Relaxed structures: Ba2PoMnO6

One point defect at a time was put into Ba2PoMnO6: Po vacancy; Mn-on-Po antisite; Mn interstitial. The perfect cell has 40 atoms. In each cell the atoms and the lattice relaxed.

Ba2PoMnO6 (Fm-3m), spin-polarized, not the ground state, relaxed in PBEsol:
{"group": "Fm-3m", "cell": {"a": 8.222}, "sites": [["Ba", "8c", 0.25, 0.25, 0.25], ["Mn", "4a", 0, 0, 0], ["O", "24e", 0, 0, 0.2331], ["Po", "4b", 0, 0, 0.5]]}

A neutral Po vacancy in Ba2PoMnO6 (Fm-3m), 40-atom cell, spin-polarized, not the ground state, relaxed in r2SCAN:
{"group": "Pm-3m", "cell": {"a": 8.222}, "sites": [["Ba", "8g", 0.2605, 0.2605, 0.2605], ["Mn", "1a", 0, 0, 0], ["Mn", "3c", 0, 0.5, 0.5], ["O", "6e", 0, 0, 0.2368], ["O", "6f", 0.2149, 0.5, 0.5], ["O", "12h", 0, 0.2623, 0.5], ["Po", "3d", 0, 0, 0.5]]}

A neutral Po vacancy in Ba2PoMnO6 (Fm-3m), 40-atom cell, spin-polarized, not the ground state, relaxed in PBEsol:
{"group": "Pm-3m", "cell": {"a": 8.192}, "sites": [["Ba", "8g", 0.2582, 0.2582, 0.2582], ["Mn", "1a", 0, 0, 0], ["Mn", "3c", 0, 0.5, 0.5], ["O", "6e", 0, 0, 0.233], ["O", "6f", 0.2123, 0.5, 0.5], ["O", "12h", 0, 0.2655, 0.5], ["Po", "3d", 0, 0, 0.5]]}

A neutral Mn-on-Po antisite in Ba2PoMnO6 (Fm-3m), 40-atom cell, spin-polarized, not the ground state, relaxed in r2SCAN:
{"group": "Pm-3m", "cell": {"a": 8.17}, "sites": [["Ba", "8g", 0.2572, 0.2572, 0.2572], ["Mn", "1a", 0, 0, 0], ["Mn", "1b", 0.5, 0.5, 0.5], ["Mn", "3c", 0, 0.5, 0.5], ["O", "6e", 0, 0, 0.2356], ["O", "6f", 0.2531, 0.5, 0.5], ["O", "12h", 0, 0.267, 0.5], ["Po", "3d", 0, 0, 0.5]]}

A neutral Mn-on-Po antisite in Ba2PoMnO6 (Fm-3m), 40-atom cell, spin-polarized, not the ground state, relaxed in PBEsol:
{"group": "Pm-3m", "cell": {"a": 8.123}, "sites": [["Ba", "8g", 0.2576, 0.2576, 0.2576], ["Mn", "1a", 0, 0, 0], ["Mn", "1b", 0.5, 0.5, 0.5], ["Mn", "3c", 0, 0.5, 0.5], ["O", "6e", 0, 0, 0.2335], ["O", "6f", 0.2546, 0.5, 0.5], ["O", "12h", 0, 0.269, 0.5], ["Po", "3d", 0, 0, 0.5]]}

A neutral Mn interstitial in Ba2PoMnO6 (Fm-3m), 40-atom cell, spin-polarized, not the ground state, relaxed in r2SCAN:
{"group": "Cmmm", "cell": {"a": 11.724, "b": 11.848, "c": 8.69}, "sites": [["Ba", "4k", 0, 0, 0.2459], ["Ba", "4l", 0, 0.5, 0.1907], ["Ba", "8m", 0.25, 0.25, 0.243], ["Mn", "2c", 0, 0.5, 0.5], ["Mn", "4h", 0.2488, 0, 0.5], ["Mn", "4i", 0, 0.2458, 0], ["O", "8n", 0, 0.2437, 0.2444], ["O", "8o", 0.2499, 0, 0.2552], ["O", "8p", 0.1168, 0.1281, 0], ["O", "8p", 0.1169, 0.3603, 0], ["O", "8q", 0.1172, 0.3923, 0.5], ["O", "8q", 0.138, 0.1214, 0.5], ["Po", "4g", 0.2418, 0, 0], ["Po", "4j", 0, 0.2373, 0.5]]}

A neutral Mn interstitial in Ba2PoMnO6 (Fm-3m), 40-atom cell, spin-polarized, not the ground state, relaxed in PBEsol:
{"group": "Cmmm", "cell": {"a": 11.651, "b": 11.776, "c": 8.566}, "sites": [["Ba", "4k", 0, 0, 0.2459], ["Ba", "4l", 0, 0.5, 0.1898], ["Ba", "8m", 0.25, 0.25, 0.2431], ["Mn", "2c", 0, 0.5, 0.5], ["Mn", "4h", 0.2491, 0, 0.5], ["Mn", "4i", 0, 0.2456, 0], ["O", "8n", 0, 0.2436, 0.2394], ["O", "8o", 0.25, 0, 0.2596], ["O", "8p", 0.1159, 0.1288, 0], ["O", "8p", 0.1181, 0.359, 0], ["O", "8q", 0.1191, 0.3919, 0.5], ["O", "8q", 0.1394, 0.1202, 0.5], ["Po", "4g", 0.2428, 0, 0], ["Po", "4j", 0, 0.2388, 0.5]]}
